Relaxed point defects in TeNbCsO6 (Ima2)

Each is one defect in a periodic cell, named by the atoms that it adds and removes. Nearby atoms may have rearranged, and its site needn't be the most stable one. Unless it was free, the lattice is the bulk crystal's, which may come from another functional.

One O vacancy (Cs8Nb8O47Te8), relaxed in r2SCAN:
71
Lattice="7.235 0 -7.4176 -7.235 0 -7.4176 -21.7051 10.3189 0" pbc="T T T"
Nb -5.4 2.566 -12.922
Nb -16.283 7.82 -12.828
O -6.829 3.891 -12.5
O -14.858 6.452 -12.486
O -5.32 1.931 -11.182
O -9.046 4.444 -11.099
Te -10.824 5.222 -11.086
O -12.655 5.866 -11.129
O -16.252 8.419 -11.08
Cs -1.89 1.254 -11.04
Cs -19.853 9.025 -11.048
O -11.283 3.829 -9.881
O -6.826 3.883 -9.791
O -4.039 3.888 -9.757
O -17.664 6.405 -9.733
O -14.872 6.402 -9.748
O -10.45 6.394 -9.661
Nb -5.488 2.533 -9.246
O -6.76 1.136 -9.109
Nb -16.255 7.684 -9.11
O 3.114 1.205 -8.887
O 0.35 1.277 -8.782
O -17.713 9.002 -8.776
O -24.813 9.102 -8.829
O -3.98 1.322 -8.749
O -22.068 9.044 -8.745
O -14.901 9.037 -8.666
O -27.044 9.496 -7.562
Te 3.618 0.008 -7.461
O 5.364 0.756 -7.505
O -12.658 3.25 -7.494
Cs -1.709 3.918 -7.456
Te -0.004 0.013 -7.391
Te -7.17 0.069 -7.406
O -1.821 0.732 -7.355
O -5.731 2.968 -7.377
Cs -9.085 3.969 -7.43
Cs -19.867 6.47 -7.376
O -16.298 7.055 -7.37
O -9.027 7.099 -7.38
O -19.898 9.618 -7.393
Te -25.322 10.296 -7.446
Cs -12.675 6.443 -7.31
O -4.15 1.2 -6.056
O 0.402 1.309 -6.064
O 3.195 1.308 -6.127
O -14.831 9.008 -5.984
O -24.894 9.072 -6.042
O -22.1 9.088 -6.011
O -17.665 9.103 -6.045
Nb -5.282 2.688 -5.472
Nb -16.248 7.861 -5.441
O -6.795 3.939 -5.138
O -3.948 3.936 -5.136
O -11.27 3.95 -5.109
O -14.887 6.415 -5.066
O -17.696 6.452 -5.032
O -10.432 6.455 -5.027
O -5.62 1.864 -3.849
Cs -1.809 1.257 -3.697
O -9.043 4.431 -3.746
Te -14.464 5.164 -3.723
Te -10.855 5.16 -3.685
Te -7.243 5.168 -3.731
O -12.66 5.891 -3.708
O -16.272 8.39 -3.662
Cs -19.922 9.043 -3.617
O -6.852 3.876 -2.398
O -14.865 6.402 -2.325
Nb -5.469 2.592 -1.8
Nb -16.229 7.691 -1.714
